Relaxed structures from a DFT study of these cases:
- MoCl5 adsorbed on a full inhibitor layer of butylamine (bound by BuNH2 → C4H11N*; 1.7 per nm²) on amorphous Si3N4 with 4.3 NH2 and 4.3 NH per nm²
- the reaction N-H* + MoCl5 → N-MoCl4* + HCl at a full inhibitor layer of butylamine (bound by BuNH2 → C4H11N*; 1.7 per nm²) on amorphous Si3N4 with 4.3 NH2 and 4.3 NH per nm²
- the reaction [C4H11N]* + MoCl5 → [C4H11N]·MoCl5 at a full inhibitor layer of butylamine (bound by BuNH2 → C4H11N*; 1.7 per nm²) on amorphous Si3N4 with 4.3 NH2 and 4.3 NH per nm²
- MoCl5 adsorbed on a full inhibitor layer of butylamine (bound by BuNH2 → C4H11N*; 1.7 per nm²), less one molecule per cell, on amorphous Si3N4 with 4.3 NH2 and 4.3 NH per nm²
- the reaction N-H* + MoCl5 → N-MoCl4* + HCl at a full inhibitor layer of butylamine (bound by BuNH2 → C4H11N*; 1.7 per nm²), less one molecule per cell, on amorphous Si3N4 with 4.3 NH2 and 4.3 NH per nm²
- the reaction [C4H11N]* + MoCl5 → [C4H11N]·MoCl5 at a full inhibitor layer of butylamine (bound by BuNH2 → C4H11N*; 1.7 per nm²), less one molecule per cell, on amorphous Si3N4 with 4.3 NH2 and 4.3 NH per nm²

They can include metastable forms and reference structures, such as a clean host or a free molecule. Learned potentials proposed many of the starting structures, and made any amorphous part.

A slab (C8Cl5H50MoN48Si31, net moment 1 μB), relaxed in r2SCAN+rVV10 with the first 39 atoms held:
143
Lattice="10.7284 0 0 0.5929 10.8538 0 0 0 27.5" pbc="T T F"
H 2.188 4.547 6
H 5.754 2.33 6.18
H 10.494 4.261 6.169
H 3.997 7.335 6.398
H 6.981 8.052 6.417
H 3.483 2.948 6.589
H 6.258 10.457 6.727
H 5.228 4.859 6.786
Si 1.007 4.577 6.898
H 1.956 8.568 7.009
H 10.335 1.802 7.178
N 3.734 6.919 7.282
Si 5.192 1.868 7.478
N 3.711 2.662 7.536
N 8.811 6.255 7.483
H 2.967 10.382 7.474
N 5.474 0.144 7.553
H 8.732 0.884 7.605
H 11.187 8.916 7.608
N 0.959 6.191 7.706
Si 7.428 7.49 7.714
N 8.138 0.096 7.828
Si 4.791 5.75 7.882
Si 2.231 7.385 7.867
N 10.335 8.554 8.019
N 1.193 3.546 8.275
Si 10.277 6.88 8.401
N 3.258 10.443 8.433
Si 10.619 2.415 8.501
N 6.178 6.616 8.522
Si 6.697 0.455 8.707
N 6.376 2.136 8.839
Si 2.889 3.427 8.774
Si 9.291 9.658 8.783
Si 8.696 4.95 8.914
N 7.897 8.588 8.904
N 9.094 3.269 8.985
N 3.942 4.813 9.137
N 2.371 7.853 9.543
Si 2.204 0.781 9.608
N 0.483 1.08 9.579
Si 3.495 9.249 9.634
Si 7.54 2.992 9.785
N 9.815 5.96 9.771
N 7.287 4.707 9.927
N 3.047 2.23 10.006
N 5.02 8.685 10.062
Si 6.716 8.961 10.111
Si 6.458 6.208 10.224
N 7.057 10.657 10.29
N 9.637 10.383 10.42
Si 3.949 5.036 10.845
N 3.233 10.513 10.827
Si 10.564 0.111 10.966
Si 1.961 7.037 11.144
N 8.12 2.118 11.181
N 5.043 6.24 11.235
N 7.054 7.623 11.168
Si 7.76 0.382 11.27
N 2.321 5.304 11.307
Si 10.034 5.681 11.419
N 4.625 3.695 11.606
Si 4.752 7.894 11.65
Si 3.623 2.373 11.653
N 10.569 4.027 11.69
N 11.089 7.016 11.812
N 0.89 9.555 11.966
Si 9.549 2.662 12.149
N 3.052 7.926 12.179
N 10.545 1.22 12.31
Si 4.127 10.572 12.296
N 4.515 1.102 12.393
H 5.252 3.819 12.395
Si 1.439 4.185 12.381
N 8.655 5.809 12.396
N 2.191 2.619 12.61
Si 7.87 7.302 12.686
N 5.152 9.233 12.715
H 6.134 9.491 12.742
Si 10.502 8.398 12.753
N 7.255 0.264 12.921
H 8.427 5.025 12.991
N 8.899 8.542 13.074
Si 1.292 1.301 13.306
H 8.14 10.207 13.333
Si 5.898 1.186 13.421
Si 2.254 9.018 13.368
N 2.822 10.694 13.431
N 9.014 3.115 13.738
H 6.127 6.133 13.76
N 6.191 2.775 13.911
H 7.129 3.168 13.889
N 6.653 6.988 13.895
N 1.227 4.744 13.981
N 0.805 8.548 14.127
H 9.635 3.763 14.215
H 0.817 5.645 14.181
H 8.78 2.357 14.367
H 4.334 8.373 14.461
H 5.59 3.186 14.613
H 1.887 4.477 14.7
H 5.531 10.288 14.763
H 6.968 7.031 14.855
N 3.396 8.496 14.858
N 5.362 0.34 14.978
N 0.784 1.698 14.955
H 0.399 2.646 14.964
H 2.897 6.465 15.055
H 0.633 8.271 15.078
H 7.56 9.144 15.055
H 10.742 1.082 15.216
H 4.594 0.886 15.401
H 3.453 9.315 15.485
H 7.3 0.727 15.75
C 3.072 7.32 15.71
Cl 3.485 2.938 15.781
H 9.123 7.355 15.863
C 6.435 0.118 16.022
C 7.384 9.501 16.075
H 5.05 6.64 16.199
H 2.143 7.537 16.241
H 6.525 8.947 16.474
H 9.471 9.757 16.463
C 4.169 7.033 16.722
C 8.957 7.71 16.886
C 8.632 9.199 16.889
H 6.043 0.481 16.972
Mo 1.735 1.96 17.099
Cl 0.433 3.96 17.073
Cl 3.654 10.751 17.095
H 4.47 7.973 17.197
H 3.289 5.162 17.333
H 8.142 7.122 17.318
H 9.854 7.491 17.469
Cl 10.632 0.66 17.666
C 3.724 6.05 17.799
H 8.516 9.558 17.916
H 5.658 5.133 18.144
H 2.923 6.508 18.387
C 4.873 5.643 18.709
Cl 2.6 2.505 19.122
H 5.322 6.515 19.193
H 4.534 4.962 19.49

A slab (C8Cl5H50MoN48Si31, net moment 3 μB), relaxed in r2SCAN+rVV10 with the first 39 atoms held:
143
Lattice="10.7284 0 0 0.5929 10.8538 0 0 0 27.5" pbc="T T F"
H 2.188 4.547 6
H 5.754 2.33 6.18
H 10.494 4.261 6.169
H 3.997 7.335 6.398
H 6.981 8.052 6.417
H 3.483 2.948 6.589
H 6.258 10.457 6.727
H 5.228 4.859 6.786
Si 1.007 4.577 6.898
H 1.956 8.568 7.009
H 10.335 1.802 7.178
N 3.734 6.919 7.282
Si 5.192 1.868 7.478
N 3.711 2.662 7.536
N 8.811 6.255 7.483
H 2.967 10.382 7.474
N 5.474 0.144 7.553
H 8.732 0.884 7.605
H 11.187 8.916 7.608
N 0.959 6.191 7.706
Si 7.428 7.49 7.714
N 8.138 0.096 7.828
Si 4.791 5.75 7.882
Si 2.231 7.385 7.867
N 10.335 8.554 8.019
N 1.193 3.546 8.275
Si 10.277 6.88 8.401
N 3.258 10.443 8.433
Si 10.619 2.415 8.501
N 6.178 6.616 8.522
Si 6.697 0.455 8.707
N 6.376 2.136 8.839
Si 2.889 3.427 8.774
Si 9.291 9.658 8.783
Si 8.696 4.95 8.914
N 7.897 8.588 8.904
N 9.094 3.269 8.985
N 3.942 4.813 9.137
N 2.371 7.853 9.543
Si 2.205 0.781 9.608
N 0.484 1.081 9.578
Si 3.495 9.249 9.634
Si 7.54 2.992 9.785
N 9.815 5.96 9.771
N 7.287 4.707 9.927
N 3.048 2.23 10.006
N 5.02 8.685 10.062
Si 6.716 8.961 10.111
Si 6.458 6.208 10.224
N 7.057 10.656 10.29
N 9.636 10.384 10.419
Si 3.949 5.036 10.845
N 3.233 10.513 10.826
Si 10.563 0.112 10.964
Si 1.961 7.037 11.145
N 8.12 2.118 11.18
N 5.043 6.239 11.235
N 7.054 7.623 11.168
Si 7.76 0.383 11.27
N 2.322 5.304 11.309
Si 10.033 5.682 11.42
N 4.629 3.695 11.605
Si 3.626 2.372 11.652
N 10.568 4.028 11.691
Si 4.751 7.893 11.65
N 11.087 7.017 11.812
N 0.888 9.558 11.968
Si 9.547 2.662 12.149
N 3.051 7.926 12.181
N 10.546 1.222 12.307
Si 4.127 10.572 12.296
N 4.515 1.102 12.396
H 5.247 3.823 12.4
Si 1.438 4.185 12.381
N 8.655 5.809 12.398
N 2.193 2.621 12.607
Si 7.868 7.302 12.687
N 5.154 9.234 12.714
H 6.136 9.494 12.721
Si 10.501 8.398 12.752
N 7.256 0.266 12.921
H 8.423 5.022 12.989
N 8.897 8.543 13.073
Si 1.292 1.303 13.303
H 8.139 10.205 13.33
Si 5.897 1.181 13.426
Si 2.253 9.02 13.368
N 2.82 10.694 13.429
N 9.006 3.111 13.737
H 6.138 6.121 13.764
N 6.184 2.766 13.931
H 7.121 3.163 13.908
N 6.65 6.986 13.894
N 1.22 4.738 13.984
N 0.803 8.549 14.126
H 9.628 3.753 14.221
H 0.784 5.627 14.183
H 8.774 2.347 14.359
H 4.317 8.296 14.466
H 5.582 3.169 14.636
H 1.891 4.49 14.699
H 5.59 10.23 14.708
N 0.787 1.708 14.947
H 6.962 7.038 14.855
N 3.392 8.492 14.861
N 5.373 0.294 14.964
H 0.42 2.663 14.954
H 0.633 8.271 15.077
H 7.621 9.111 15.08
H 10.734 1.106 15.204
H 2.664 6.542 15.156
H 4.575 0.782 15.4
H 3.504 9.328 15.457
H 7.313 0.68 15.74
Cl 3.475 2.949 15.795
C 3 7.379 15.769
H 9.133 7.336 15.934
C 6.442 0.082 16.016
H 4.916 6.47 16.091
C 7.379 9.463 16.088
H 2.157 7.727 16.371
H 6.491 8.914 16.427
H 9.431 9.714 16.648
C 4.137 6.966 16.685
H 6.047 0.459 16.959
C 8.894 7.654 16.955
C 8.564 9.141 16.987
Mo 1.734 1.942 17.093
Cl 0.398 3.92 17.092
H 4.588 7.864 17.123
Cl 3.689 10.751 17.077
H 8.052 7.049 17.305
H 3.084 5.223 17.394
Cl 10.66 0.589 17.623
H 9.748 7.416 17.591
C 3.678 6.043 17.807
H 5.49 4.865 17.954
H 8.363 9.463 18.014
H 3.01 6.599 18.473
C 4.852 5.481 18.595
H 5.468 6.282 19.012
Cl 2.57 2.466 19.134
H 4.512 4.854 19.419

A slab (C8H50N48Si31), relaxed in r2SCAN+rVV10 with the first 39 atoms held:
137
Lattice="10.7284 0 0 0.5929 10.8538 0 0 0 27.5" pbc="T T F"
H 2.188 4.547 6
H 5.754 2.33 6.18
H 10.494 4.261 6.169
H 3.997 7.335 6.398
H 6.981 8.052 6.417
H 3.483 2.948 6.589
H 6.258 10.457 6.727
H 5.228 4.859 6.786
Si 1.007 4.577 6.898
H 1.956 8.568 7.009
H 10.335 1.802 7.178
N 3.734 6.919 7.282
Si 5.192 1.868 7.478
N 3.711 2.662 7.536
N 8.811 6.255 7.483
H 2.967 10.382 7.474
N 5.474 0.144 7.553
H 8.732 0.884 7.605
H 11.187 8.916 7.608
N 0.959 6.191 7.706
Si 7.428 7.49 7.714
N 8.138 0.096 7.828
Si 4.791 5.75 7.882
Si 2.231 7.385 7.867
N 10.335 8.554 8.019
N 1.193 3.546 8.275
Si 10.277 6.88 8.401
N 3.258 10.443 8.433
Si 10.619 2.415 8.501
N 6.178 6.616 8.522
Si 6.697 0.455 8.707
N 6.376 2.136 8.839
Si 2.889 3.427 8.774
Si 9.291 9.658 8.783
Si 8.696 4.95 8.914
N 7.897 8.588 8.904
N 9.094 3.269 8.985
N 3.942 4.813 9.137
N 2.371 7.853 9.543
Si 2.183 0.781 9.604
N 0.473 1.081 9.583
Si 3.485 9.254 9.634
Si 7.555 2.985 9.767
N 9.807 5.957 9.774
N 7.276 4.701 9.93
N 3.044 2.231 10.004
N 5.017 8.692 10.052
Si 6.712 8.968 10.103
Si 6.459 6.218 10.218
N 7.046 10.662 10.291
N 9.624 10.393 10.421
Si 3.922 5.069 10.847
N 3.242 10.524 10.82
Si 10.569 0.055 11.014
Si 1.923 7.077 11.143
N 8.097 2.127 11.181
N 5.04 6.256 11.218
N 7.057 7.629 11.159
Si 7.764 0.385 11.258
N 2.309 5.321 11.32
Si 10.019 5.676 11.428
Si 3.592 2.394 11.65
H 5.551 3.644 11.632
Si 4.722 7.909 11.629
N 4.552 3.764 11.74
N 10.549 4.029 11.701
N 11.072 6.966 11.844
N 0.899 9.517 11.9
Si 9.547 2.652 12.14
N 3.05 7.942 12.164
N 10.542 1.244 12.306
Si 4.119 10.587 12.283
N 4.512 1.124 12.361
Si 1.416 4.202 12.367
N 8.636 5.809 12.401
N 2.187 2.658 12.615
H 6.141 9.507 12.648
Si 7.879 7.32 12.665
Si 10.517 8.426 12.699
N 5.161 9.245 12.706
N 7.261 0.246 12.919
H 8.378 5.019 12.976
N 8.904 8.559 13.052
Si 2.128 9.12 13.197
Si 1.269 1.333 13.319
H 8.151 10.149 13.267
Si 5.899 1.167 13.365
N 2.837 10.723 13.436
N 8.977 3.089 13.738
H 5.442 3.391 13.737
H 6.084 6.232 13.703
N 6.685 7.022 13.919
N 6.141 2.708 14.009
H 7.082 3.108 13.955
N 1.213 4.773 14.005
H 0.932 5.745 14.066
N 0.797 8.573 14.12
H 9.653 3.694 14.196
H 8.854 2.265 14.318
H 3.426 6.471 14.361
H 4.333 8.623 14.417
H 2.032 4.632 14.583
H 5.595 10.152 14.603
H 7.129 6.834 14.81
N 3.405 8.471 14.827
N 5.301 0.236 14.899
H 0.813 7.942 14.904
N 0.971 1.759 14.961
H 7.734 9.248 15.033
H 0.668 2.71 15.129
H 4.454 0.717 15.203
C 3.312 7.074 15.266
H 0.424 1.105 15.505
H 4.447 4.66 15.512
H 2.304 6.889 15.647
H 3.266 9.121 15.594
H 7.103 0.857 15.799
H 9.391 7.672 15.858
C 6.319 0.124 16.001
H 5.323 6.98 15.974
C 7.466 9.569 16.045
C 4.336 6.65 16.308
H 6.681 8.887 16.396
C 4.348 5.136 16.495
H 9.493 10.073 16.51
H 5.842 0.405 16.942
H 3.383 4.804 16.897
C 9.198 7.977 16.89
C 8.709 9.421 16.91
H 6.448 4.933 16.968
H 4.137 7.147 17.266
H 8.446 7.303 17.311
C 5.479 4.655 17.391
H 5.47 3.569 17.497
H 10.117 7.853 17.467
H 8.51 9.746 17.938
H 5.41 5.095 18.39

A slab (C8H50N48Si31), relaxed in r2SCAN+rVV10 with the first 39 atoms held:
137
Lattice="10.7284 0 0 0.5929 10.8538 0 0 0 27.5" pbc="T T F"
H 2.188 4.547 6
H 5.754 2.33 6.18
H 10.494 4.261 6.169
H 3.997 7.335 6.398
H 6.981 8.052 6.417
H 3.483 2.948 6.589
H 6.258 10.457 6.727
H 5.228 4.859 6.786
Si 1.007 4.577 6.898
H 1.956 8.568 7.009
H 10.335 1.802 7.178
N 3.734 6.919 7.282
Si 5.192 1.868 7.478
N 3.711 2.662 7.536
N 8.811 6.255 7.483
H 2.967 10.382 7.474
N 5.474 0.144 7.553
H 8.732 0.884 7.605
H 11.187 8.916 7.608
N 0.959 6.191 7.706
Si 7.428 7.49 7.714
N 8.138 0.096 7.828
Si 4.791 5.75 7.882
Si 2.231 7.385 7.867
N 10.335 8.554 8.019
N 1.193 3.546 8.275
Si 10.277 6.88 8.401
N 3.258 10.443 8.433
Si 10.619 2.415 8.501
N 6.178 6.616 8.522
Si 6.697 0.455 8.707
N 6.376 2.136 8.839
Si 2.889 3.427 8.774
Si 9.291 9.658 8.783
Si 8.696 4.95 8.914
N 7.897 8.588 8.904
N 9.094 3.269 8.985
N 3.942 4.813 9.137
N 2.371 7.853 9.543
Si 2.186 0.782 9.605
N 0.474 1.083 9.586
Si 3.485 9.253 9.631
Si 7.554 2.986 9.769
N 9.805 5.959 9.776
N 7.277 4.702 9.931
N 3.047 2.232 10.007
N 5.017 8.689 10.042
Si 6.71 8.969 10.1
Si 6.461 6.219 10.221
N 7.043 10.662 10.288
N 9.624 10.397 10.418
Si 3.924 5.065 10.848
N 3.247 10.523 10.817
Si 10.567 0.059 11.013
Si 1.924 7.073 11.14
N 8.092 2.129 11.185
N 5.041 6.253 11.22
N 7.049 7.635 11.166
Si 7.761 0.385 11.255
N 2.308 5.318 11.314
Si 10.012 5.683 11.433
Si 4.722 7.907 11.617
Si 3.597 2.392 11.654
H 5.557 3.656 11.678
N 4.554 3.763 11.745
N 10.54 4.036 11.713
N 11.073 6.969 11.842
N 0.908 9.521 11.892
Si 9.54 2.654 12.147
N 3.052 7.938 12.161
N 10.537 1.247 12.309
Si 4.12 10.586 12.278
N 4.514 1.121 12.368
Si 1.415 4.205 12.367
N 8.626 5.824 12.407
N 2.184 2.658 12.612
H 6.141 9.507 12.623
Si 7.884 7.345 12.673
Si 10.523 8.435 12.691
N 5.162 9.243 12.689
N 7.256 0.232 12.91
H 8.374 5.037 12.988
N 8.914 8.583 13.034
Si 2.134 9.119 13.194
Si 1.267 1.336 13.318
H 8.155 10.128 13.253
Si 5.899 1.14 13.381
N 2.84 10.727 13.434
N 8.965 3.091 13.745
H 5.418 3.352 13.799
H 6.068 6.341 13.792
N 6.131 2.675 14.048
H 7.064 3.089 13.983
N 1.229 4.788 14.002
N 6.724 7.097 13.971
H 0.95 5.762 14.052
N 0.802 8.574 14.113
H 9.64 3.698 14.203
H 8.843 2.271 14.33
H 3.573 6.499 14.395
H 4.328 8.696 14.405
H 2.06 4.659 14.567
H 5.817 10.02 14.597
H 7.21 6.876 14.834
N 3.406 8.507 14.812
N 5.279 0.152 14.883
H 0.805 7.947 14.899
H 4.304 0.442 15.013
N 0.966 1.764 14.96
H 0.681 2.72 15.125
C 3.381 7.117 15.277
H 8.587 10.817 15.3
H 0.405 1.122 15.504
H 2.37 6.875 15.618
H 3.233 9.162 15.57
H 4.763 4.817 15.658
H 7.779 9.347 15.763
H 5.355 7.217 16.09
C 7.958 10.382 16.082
C 6.043 0.268 16.164
H 6.184 1.334 16.351
C 4.383 6.803 16.378
H 10.615 9.882 16.491
C 4.519 5.303 16.609
H 3.553 4.889 16.923
H 6.015 10.704 16.961
H 9.741 8.51 17.144
H 6.568 5.314 17.31
H 4.085 7.301 17.309
C 9.985 9.56 17.324
C 8.714 10.397 17.403
C 5.588 4.956 17.635
H 8.37 0.578 17.667
H 5.663 3.878 17.786
H 10.563 9.62 18.248
H 8.07 10.022 18.207
H 5.371 5.416 18.603

A slab (C8H50N48Si31), relaxed in r2SCAN+rVV10 with the first 39 atoms held:
137
Lattice="10.7284 0 0 0.5929 10.8538 0 0 0 27.5" pbc="T T F"
H 2.188 4.547 6
H 5.754 2.33 6.18
H 10.494 4.261 6.169
H 3.997 7.335 6.398
H 6.981 8.052 6.417
H 3.483 2.948 6.589
H 6.258 10.457 6.727
H 5.228 4.859 6.786
Si 1.007 4.577 6.898
H 1.956 8.568 7.009
H 10.335 1.802 7.178
N 3.734 6.919 7.282
Si 5.192 1.868 7.478
N 3.711 2.662 7.536
N 8.811 6.255 7.483
H 2.967 10.382 7.474
N 5.474 0.144 7.553
H 8.732 0.884 7.605
H 11.187 8.916 7.608
N 0.959 6.191 7.706
Si 7.428 7.49 7.714
N 8.138 0.096 7.828
Si 4.791 5.75 7.882
Si 2.231 7.385 7.867
N 10.335 8.554 8.019
N 1.193 3.546 8.275
Si 10.277 6.88 8.401
N 3.258 10.443 8.433
Si 10.619 2.415 8.501
N 6.178 6.616 8.522
Si 6.697 0.455 8.707
N 6.376 2.136 8.839
Si 2.889 3.427 8.774
Si 9.291 9.658 8.783
Si 8.696 4.95 8.914
N 7.897 8.588 8.904
N 9.094 3.269 8.985
N 3.942 4.813 9.137
N 2.371 7.853 9.543
Si 2.162 0.767 9.603
N 0.464 1.068 9.565
Si 3.493 9.252 9.636
Si 7.556 2.985 9.772
N 9.807 5.953 9.777
N 7.273 4.699 9.92
N 3.002 2.235 10.022
N 5.022 8.687 10.06
Si 6.718 8.962 10.11
Si 6.468 6.217 10.221
N 7.048 10.661 10.292
N 9.629 10.385 10.421
Si 3.929 5.08 10.842
N 3.241 10.525 10.822
Si 10.579 0.035 11.019
Si 1.918 7.094 11.138
N 8.105 2.125 11.181
N 5.05 6.256 11.226
N 7.078 7.62 11.157
Si 7.772 0.384 11.255
N 2.311 5.341 11.285
Si 10.009 5.672 11.434
Si 3.664 2.37 11.596
Si 4.718 7.905 11.641
N 4.567 3.76 11.71
N 10.571 4.027 11.73
H 5.573 3.726 11.789
N 11.072 6.953 11.847
N 0.901 9.496 11.909
Si 9.559 2.642 12.153
N 3.051 7.934 12.171
N 10.585 1.25 12.271
Si 4.093 10.579 12.303
N 4.509 1.113 12.381
Si 1.424 4.306 12.38
N 8.608 5.778 12.392
H 6.136 9.511 12.639
N 2.26 2.697 12.68
Si 7.878 7.306 12.678
Si 10.517 8.412 12.711
N 5.156 9.248 12.703
N 7.271 0.237 12.916
H 8.507 5.053 13.094
N 8.904 8.548 13.059
Si 2.133 9.097 13.227
H 8.16 10.135 13.262
Si 5.91 1.146 13.379
N 2.819 10.712 13.449
Si 1.173 1.294 13.456
H 2.718 2.933 13.572
N 8.963 2.991 13.755
H 6.107 6.226 13.801
H 5.411 3.372 13.873
N 6.688 7.046 13.939
N 6.144 2.691 14.012
H 7.071 3.121 14.002
N 1.514 4.875 13.991
H 8.654 2.097 14.136
N 0.795 8.544 14.127
H 1.134 5.793 14.175
H 9.786 3.203 14.329
H 4.327 8.6 14.416
H 5.672 10.1 14.615
H 1.216 4.172 14.673
H 3.413 6.451 14.785
N 3.397 8.529 14.842
N 5.34 0.197 14.907
N 0.947 2.049 14.895
H 7.11 6.985 14.857
H 0.791 7.941 14.93
H 7.853 9.254 15.111
H 4.474 0.638 15.223
C 3.278 7.236 15.53
H 3.284 9.304 15.489
H 0.521 1.522 15.648
H 7.139 0.873 15.783
H 2.256 7.132 15.901
C 6.368 0.135 16.01
H 9.52 7.735 16.08
C 7.547 9.596 16.106
H 5.273 7.043 16.292
H 6.772 8.904 16.459
H 9.539 10.187 16.62
C 4.254 7.069 16.688
H 5.888 0.439 16.941
C 8.764 9.523 17.018
H 4.067 6.091 17.144
C 9.299 8.099 17.087
H 4.477 9.118 17.354
H 8.564 7.424 17.534
H 2.034 8.672 17.604
H 10.211 8.037 17.684
C 4.148 8.153 17.762
H 8.514 9.886 18.022
C 2.747 8.305 18.346
H 4.857 7.921 18.562
H 2.374 7.346 18.713
H 2.741 9.01 19.178

A slab (C8Cl5H50MoN48Si31, net moment 1 μB), relaxed in r2SCAN+rVV10 with the first 39 atoms held:
143
Lattice="10.7284 0 0 0.5929 10.8538 0 0 0 27.5" pbc="T T F"
H 2.188 4.547 6
H 5.754 2.33 6.18
H 10.494 4.261 6.169
H 3.997 7.335 6.398
H 6.981 8.052 6.417
H 3.483 2.948 6.589
H 6.258 10.457 6.727
H 5.228 4.859 6.786
Si 1.007 4.577 6.898
H 1.956 8.568 7.009
H 10.335 1.802 7.178
N 3.734 6.919 7.282
Si 5.192 1.868 7.478
N 3.711 2.662 7.536
N 8.811 6.255 7.483
H 2.967 10.382 7.474
N 5.474 0.144 7.553
H 8.732 0.884 7.605
H 11.187 8.916 7.608
N 0.959 6.191 7.706
Si 7.428 7.49 7.714
N 8.138 0.096 7.828
Si 4.791 5.75 7.882
Si 2.231 7.385 7.867
N 10.335 8.554 8.019
N 1.193 3.546 8.275
Si 10.277 6.88 8.401
N 3.258 10.443 8.433
Si 10.619 2.415 8.501
N 6.178 6.616 8.522
Si 6.697 0.455 8.707
N 6.376 2.136 8.839
Si 2.889 3.427 8.774
Si 9.291 9.658 8.783
Si 8.696 4.95 8.914
N 7.897 8.588 8.904
N 9.094 3.269 8.985
N 3.942 4.813 9.137
N 2.371 7.853 9.543
Si 2.177 0.765 9.606
N 0.469 1.059 9.565
Si 3.504 9.246 9.637
Si 7.547 2.989 9.788
N 9.809 5.962 9.767
N 7.286 4.703 9.923
N 2.978 2.245 10.036
N 5.028 8.682 10.056
Si 6.72 8.966 10.114
Si 6.467 6.209 10.226
N 7.059 10.661 10.291
N 9.637 10.375 10.426
Si 3.953 5.053 10.844
N 3.255 10.521 10.824
Si 10.58 0.056 10.982
Si 1.964 7.067 11.137
N 8.139 2.114 11.182
N 5.057 6.239 11.234
N 7.055 7.628 11.171
Si 7.768 0.373 11.276
N 2.334 5.324 11.315
Si 10.03 5.686 11.411
Si 3.669 2.365 11.604
N 4.616 3.708 11.599
N 10.599 4.03 11.667
Si 4.778 7.895 11.654
N 11.096 6.989 11.808
N 0.923 9.529 11.94
Si 9.578 2.666 12.131
N 3.078 7.927 12.164
N 10.599 1.253 12.265
H 5.31 3.787 12.343
Si 4.153 10.575 12.29
N 4.529 1.119 12.373
Si 1.415 4.29 12.404
N 8.643 5.805 12.376
Si 7.888 7.316 12.687
Si 10.527 8.41 12.708
N 5.17 9.244 12.709
N 2.248 2.676 12.764
H 6.148 9.488 12.82
N 7.254 0.262 12.927
H 8.477 5.055 13.032
N 8.922 8.563 13.035
Si 2.241 9.023 13.318
H 8.134 10.207 13.345
Si 1.227 1.215 13.359
Si 5.936 1.246 13.393
N 2.851 10.696 13.432
H 2.795 2.914 13.651
N 6.29 2.859 13.725
N 9.104 3.15 13.72
H 7.231 3.23 13.661
H 6.208 6.153 13.905
N 6.703 7.037 13.924
N 1.184 4.856 14.001
H 0.956 5.836 14.119
N 0.827 8.477 14.096
H 9.71 3.838 14.162
H 8.737 2.505 14.411
H 5.693 3.331 14.404
H 4.348 8.464 14.443
H 1.845 4.556 14.714
H 10.576 2.199 14.829
N 3.396 8.495 14.827
N 0.665 1.596 14.942
H 3.131 6.414 14.908
H 7.003 7.232 14.87
H 5.147 10.768 14.883
N 5.237 0.667 14.99
H 0.607 8.409 15.076
H 4.643 1.488 15.275
Cl 3.737 3.39 15.396
H 7.828 9.487 15.369
H 3.378 9.28 15.489
C 3.139 7.255 15.603
H 6.189 9.124 15.905
H 2.143 7.341 16.042
C 6.139 0.328 16.142
H 7.026 0.958 16.078
C 7.087 9.709 16.146
H 5.084 6.633 16.277
C 4.162 7.037 16.709
H 8.908 7.71 16.713
Mo 0.676 1.135 16.804
Cl 2.821 0.113 16.876
Cl 9.217 2.099 16.923
H 5.596 0.595 17.05
H 7.318 7.125 17.23
H 4.416 8.001 17.167
H 3.233 5.195 17.318
Cl 11.101 9.924 17.254
C 8.125 7.826 17.468
C 7.617 9.261 17.503
C 3.643 6.093 17.788
H 8.422 9.932 17.812
H 6.82 9.36 18.248
Cl 1.397 2.688 18.276
H 5.527 5.142 18.266
H 2.817 6.584 18.315
H 8.542 7.524 18.429
C 4.731 5.694 18.773
H 5.181 6.571 19.246
H 4.337 5.053 19.562
